Relaxed structures: Fd-3m MgAl2O4(110) on Imma NiFe2O4(010) [spinel (110)]

1 cell of MgAl2O4(110) on 1 of NiFe2O4(010), with [1-10] along [100]; the film is strained by +2.9% and +2.2% in the plane and −1.2% along its normal. The learned potential PET-MAD placed the film on the substrate, for up to three pairs of terminations. DFT then relaxed up to 6 Å on each side of the interface, with the rest of the substrate held and the rest of the film rigid, and the same atoms of each slab alone.

The interface (28 Al, 32 Fe, 14 Mg, 16 Ni and 120 O atoms), relaxed in r2SCAN+rVV10:
210
Lattice="5.8642 0 0 0 8.24 0 0 0 57.6" pbc="T T F"
O 5.862 1.986 7.17
Ni 0.001 0.144 7.302
O 0.001 6.4 7.423
Fe 5.863 3.184 8.453
O 1.463 8.091 8.638
O 4.403 8.091 8.638
O 1.488 4.261 8.669
O 4.374 4.262 8.67
Fe 1.326 6.082 8.745
Fe 4.538 6.084 8.744
Fe 2.933 0.758 9.049
Ni 2.932 4.104 9.998
O 2.933 6.208 9.968
Ni 0 0.033 10.142
O 2.932 2.096 10.241
O 5.863 2.058 10.244
O 0 6.241 10.183
O 1.44 0.111 11.566
O 4.423 0.11 11.565
Fe 1.438 2.099 11.592
Fe 4.426 2.098 11.591
O 1.54 4.034 11.585
O 4.324 4.035 11.586
Fe 0.001 5.04 11.62
Fe 2.932 7.249 11.6
Ni 0 0 13.043
O 0 2.041 12.964
O 2.932 2.079 12.964
Ni 2.932 4.12 13.043
O 0 6.2 13.121
O 2.932 6.16 13.121
Fe 2.932 1.01 14.509
Fe 0 3.11 14.509
O 1.524 4.189 14.509
O 4.34 4.189 14.509
Fe 1.466 6.18 14.509
Fe 4.398 6.18 14.509
O 1.408 8.171 14.509
O 4.456 8.171 14.509
O 0 6.2 15.897
O 2.932 6.16 15.897
Ni 0 0 15.975
Ni 2.932 4.12 15.975
O 0 2.041 16.054
O 2.932 2.079 16.054
O 1.408 0.069 17.442
O 4.456 0.069 17.442
Fe 1.466 2.06 17.442
Fe 4.398 2.06 17.442
O 1.524 4.051 17.442
O 4.34 4.051 17.442
Fe 0 5.13 17.442
Fe 2.932 7.23 17.442
O 0 2.041 18.829
O 2.932 2.079 18.829
Ni 0 0 18.908
Ni 2.932 4.12 18.908
O 0 6.2 18.986
O 2.932 6.16 18.986
Fe 2.932 1.01 20.374
Fe 0 3.11 20.374
O 1.524 4.189 20.374
O 4.34 4.189 20.374
Fe 1.466 6.18 20.374
Fe 4.398 6.18 20.374
O 1.408 8.171 20.374
O 4.456 8.171 20.374
Ni 0 0 21.84
Ni 2.932 4.12 21.84
O 0 6.2 21.762
O 2.932 6.16 21.762
O 0 2.041 21.919
O 2.932 2.079 21.919
O 1.408 0.069 23.307
O 4.456 0.069 23.307
Fe 1.466 2.06 23.307
Fe 4.398 2.06 23.307
O 1.524 4.051 23.307
O 4.34 4.051 23.307
Fe 0 5.13 23.307
Fe 2.932 7.23 23.307
O 0 2.041 24.694
O 2.932 2.079 24.694
Ni 0 0 24.773
Ni 2.932 4.12 24.773
O 0 6.2 24.852
O 2.932 6.16 24.852
Fe 2.932 0.992 26.212
Fe 0 3.118 26.227
O 1.527 4.191 26.233
O 4.338 4.191 26.232
Fe 1.468 6.177 26.231
Fe 4.396 6.177 26.231
O 1.407 8.164 26.236
O 4.458 8.164 26.236
O 0 6.205 27.604
O 2.932 6.164 27.626
Ni 0 0 27.692
O 0 2.034 27.745
O 2.932 2.052 27.746
Ni 2.932 4.113 27.69
Fe 1.472 2.082 29.138
Fe 4.393 2.082 29.138
O 1.5 4.066 29.139
O 4.364 4.066 29.139
Fe 0 5.157 29.15
O 1.346 0.024 29.221
O 4.519 0.023 29.221
Fe 2.932 7.233 29.174
O 2.932 2.126 30.448
O 0 1.868 30.489
Ni 2.932 4.158 30.593
Al 0 8.219 30.61
O 2.933 6.21 30.743
O 0 6.276 30.716
Mg 2.933 0.975 32.014
Mg 0 3.151 31.999
O 1.29 8.107 32.005
O 4.575 8.107 32.005
O 1.576 4.32 32.093
O 4.289 4.32 32.093
Al 1.467 6.19 32.057
Al 4.398 6.19 32.057
O 2.932 6.112 33.278
O 0 6.338 33.283
Al 0 0.028 33.421
Al 2.933 4.132 33.404
O 2.932 2.19 33.546
O 0 1.959 33.55
O 1.303 0.151 34.82
O 4.562 0.15 34.82
Al 1.467 2.082 34.822
Al 4.398 2.082 34.822
O 1.635 4.005 34.832
O 4.23 4.005 34.832
Mg 0 5.123 34.817
Mg 2.932 7.272 34.841
O 0 1.955 36.089
O 2.933 2.194 36.087
Al 0 0.015 36.231
Al 2.932 4.135 36.231
O 2.932 6.075 36.373
O 0.002 6.314 36.374
Mg 2.931 1.012 37.639
Mg 0.001 3.138 37.639
O 1.629 4.263 37.638
O 4.237 4.266 37.639
Al 1.467 6.194 37.639
Al 4.399 6.195 37.639
O 1.304 8.124 37.639
O 4.559 8.125 37.64
O 2.933 6.075 38.906
O 0.001 6.314 38.904
Al 0 0.015 39.048
Al 2.932 4.135 39.048
O 0 1.956 39.19
O 2.934 2.194 39.192
O 1.305 0.145 40.456
O 4.561 0.143 40.455
Al 1.466 2.075 40.456
Al 4.399 2.074 40.457
O 1.627 4.005 40.457
O 4.236 4.004 40.457
Mg 5.863 5.132 40.456
Mg 2.933 7.258 40.457
O 0 1.955 41.723
O 2.933 2.194 41.721
Al 0 0.015 41.865
Al 2.932 4.135 41.865
O 2.932 6.075 42.007
O 0.002 6.314 42.009
Mg 2.931 1.012 43.273
Mg 0.001 3.138 43.274
O 1.629 4.263 43.273
O 4.237 4.266 43.274
Al 1.467 6.194 43.274
Al 4.399 6.195 43.274
O 1.304 8.124 43.274
O 4.559 8.125 43.275
O 2.933 6.075 44.54
O 0.001 6.314 44.538
Al 0 0.015 44.682
Al 2.932 4.135 44.682
O 0 1.956 44.824
O 2.934 2.194 44.826
Mg 0 5.044 46.038
O 1.32 0.153 46.059
O 4.545 0.154 46.06
Al 1.465 2.108 46.092
Al 4.401 2.108 46.092
O 1.649 3.999 46.078
O 4.215 3.999 46.08
Mg 2.934 7.231 46.108
Al 0 0.046 47.376
O 0.001 1.938 47.378
O 2.932 2.19 47.393
O 5.863 6.362 47.471
Al 2.934 4.086 47.651
O 2.935 6.12 47.786
Al 1.319 6.086 48.733
Al 4.548 6.085 48.739
Mg 2.928 0.937 48.825
O 1.514 4.314 48.812
O 4.352 4.312 48.817
O 1.372 8.042 48.812
O 4.494 8.049 48.823
Mg 0.004 3.076 49.155
Al 0.006 8.225 50.007
O 0.003 6.401 50.075
O 0.024 1.607 50.465

The slab of Imma NiFe2O4(010) [spinel (110)] alone (32 Fe, 16 Ni and 64 O atoms), relaxed in r2SCAN+rVV10:
112
Lattice="5.8642 0 0 0 8.24 0 0 0 38.4" pbc="T T F"
O 5.862 1.986 7.578
Ni 0.001 0.144 7.71
O 0.001 6.4 7.831
Fe 5.863 3.184 8.861
O 1.463 8.091 9.046
O 4.403 8.091 9.046
O 1.488 4.261 9.077
O 4.374 4.262 9.078
Fe 1.326 6.082 9.154
Fe 4.538 6.084 9.152
Fe 2.933 0.758 9.457
Ni 2.932 4.104 10.406
O 2.933 6.208 10.377
Ni 0 0.033 10.551
O 2.932 2.096 10.649
O 0 6.241 10.591
O 5.863 2.058 10.653
O 1.44 0.111 11.974
O 4.423 0.11 11.973
Fe 1.438 2.099 12
Fe 4.426 2.098 12
O 1.54 4.034 11.994
O 4.324 4.035 11.994
Fe 0.001 5.04 12.028
Fe 2.932 7.249 12.008
O 0 2.041 13.372
O 2.932 2.079 13.372
Ni 0 0 13.451
Ni 2.932 4.12 13.451
O 0 6.2 13.53
O 2.932 6.16 13.53
Fe 2.932 1.01 14.917
Fe 0 3.11 14.917
O 1.524 4.189 14.917
O 4.34 4.189 14.917
Fe 1.466 6.18 14.917
Fe 4.398 6.18 14.917
O 1.408 8.171 14.917
O 4.456 8.171 14.917
O 0 6.2 16.305
O 2.932 6.16 16.305
Ni 0 0 16.384
Ni 2.932 4.12 16.384
O 0 2.041 16.462
O 2.932 2.079 16.462
O 1.408 0.069 17.85
O 4.456 0.069 17.85
Fe 1.466 2.06 17.85
Fe 4.398 2.06 17.85
O 1.524 4.051 17.85
O 4.34 4.051 17.85
Fe 0 5.13 17.85
Fe 2.932 7.23 17.85
O 0 2.041 19.238
O 2.932 2.079 19.238
Ni 0 0 19.316
Ni 2.932 4.12 19.316
O 0 6.2 19.395
O 2.932 6.16 19.395
Fe 2.932 1.01 20.782
Fe 0 3.11 20.782
O 1.524 4.189 20.782
O 4.34 4.189 20.782
Fe 1.466 6.18 20.782
Fe 4.398 6.18 20.782
O 1.408 8.171 20.782
O 4.456 8.171 20.782
Ni 0 0 22.249
Ni 2.932 4.12 22.249
O 0 6.2 22.17
O 2.932 6.16 22.17
O 0 2.041 22.327
O 2.932 2.079 22.327
O 1.408 0.069 23.715
O 4.456 0.069 23.715
Fe 1.466 2.06 23.715
Fe 4.398 2.06 23.715
O 1.524 4.051 23.715
O 4.34 4.051 23.715
Fe 0 5.13 23.715
Fe 2.932 7.23 23.715
O 0 2.041 25.103
O 2.932 2.079 25.103
Ni 0 0 25.181
Ni 2.932 4.12 25.181
O 0 6.2 25.26
O 2.932 6.16 25.26
Fe 2.918 0.959 26.593
O 1.537 4.168 26.636
O 4.371 4.193 26.648
Fe 1.462 6.175 26.638
O 4.452 8.156 26.644
Fe 0.011 3.083 26.689
Fe 4.395 6.179 26.675
O 1.372 8.175 26.669
O 2.91 6.16 28.027
O 2.983 2.091 28.088
Ni 2.996 4.13 28.087
O 0.012 6.214 28.056
Ni 5.772 8.226 28.182
O 5.786 2.019 28.268
O 1.412 3.887 29.37
O 1.347 0.161 29.534
Fe 4.31 1.897 29.547
Fe 1.597 1.976 29.469
O 4.27 0.014 29.613
Fe 2.721 7.19 29.647
O 4.438 4.295 29.735
Fe 0.188 5.248 29.651
O 1.819 5.951 30.734
O 2.973 2.347 30.807
Ni 2.757 4.287 30.752

The strained slab of Fd-3m MgAl2O4(110) alone (28 Al, 14 Mg and 56 O atoms), relaxed in r2SCAN+rVV10:
98
Lattice="5.8642 0 0 0 8.24 0 0 0 33.6" pbc="T T F"
O 0.862 1.543 6.888
O 0.082 6.412 7.083
Al 0.184 8.224 7.207
Mg 2.724 1.067 8.133
Mg 0.147 3.052 8.05
O 4.529 8.21 8.188
O 4.421 4.26 8.286
O 1.586 4.318 8.358
Al 4.593 6.048 8.357
Al 1.363 6.066 8.477
O 1.412 7.934 8.518
O 3.025 6.091 9.353
Al 3.006 4.065 9.498
O 2.938 2.17 9.735
O 5.823 6.336 9.677
Al 0.003 0.035 9.786
O 0.025 1.934 9.781
Al 4.399 2.087 11.048
Mg 2.936 7.239 11.016
O 1.312 0.144 11.123
O 4.546 0.15 11.078
Al 1.475 2.101 11.064
O 1.658 3.999 11.072
O 4.222 3.982 11.053
Mg 0 5.035 11.13
O 0 1.953 12.327
O 2.933 2.192 12.325
Al 5.863 0.013 12.469
Al 2.932 4.133 12.469
O 2.932 6.074 12.611
O 0.001 6.312 12.613
Mg 2.93 1.01 13.877
Mg 0.001 3.136 13.878
O 1.629 4.261 13.877
O 4.237 4.264 13.878
Al 1.467 6.192 13.878
Al 4.398 6.194 13.878
O 1.303 8.122 13.878
O 4.559 8.124 13.879
O 2.932 6.073 15.145
O 0.001 6.312 15.142
Al 0 0.013 15.286
Al 2.932 4.133 15.286
O 0 1.954 15.428
O 2.933 2.192 15.43
O 1.304 0.144 16.695
O 4.561 0.141 16.694
Al 1.466 2.074 16.695
Al 4.399 2.072 16.695
O 1.627 4.004 16.696
O 4.235 4.002 16.695
Mg 5.862 5.131 16.695
Mg 2.933 7.256 16.695
O 0 1.953 17.962
O 2.933 2.192 17.96
Al 5.863 0.013 18.104
Al 2.932 4.133 18.104
O 2.932 6.074 18.246
O 0.001 6.312 18.247
Mg 2.93 1.01 19.512
Mg 0.001 3.136 19.512
O 1.629 4.261 19.511
O 4.237 4.264 19.512
Al 1.467 6.192 19.512
Al 4.398 6.194 19.512
O 1.303 8.122 19.512
O 4.559 8.124 19.513
O 2.932 6.073 20.779
O 0.001 6.312 20.777
Al 0 0.013 20.921
Al 2.932 4.133 20.921
O 0 1.954 21.063
O 2.933 2.192 21.064
O 1.32 0.151 22.297
O 4.544 0.152 22.299
Al 1.465 2.107 22.33
Al 4.4 2.107 22.33
O 1.648 3.997 22.316
O 4.215 3.997 22.318
Mg 5.863 5.042 22.277
Mg 2.933 7.23 22.346
Al 5.863 0.044 23.615
O 0 1.937 23.617
O 2.932 2.189 23.632
O 5.862 6.361 23.71
Al 2.933 4.085 23.889
O 2.935 6.118 24.025
Al 1.319 6.084 24.972
Al 4.548 6.083 24.977
Mg 2.928 0.935 25.064
O 1.514 4.312 25.051
O 4.351 4.31 25.055
O 1.372 8.04 25.05
O 4.494 8.047 25.061
Mg 0.004 3.074 25.394
Al 0.006 8.223 26.245
O 0.002 6.4 26.314
O 0.024 1.605 26.703
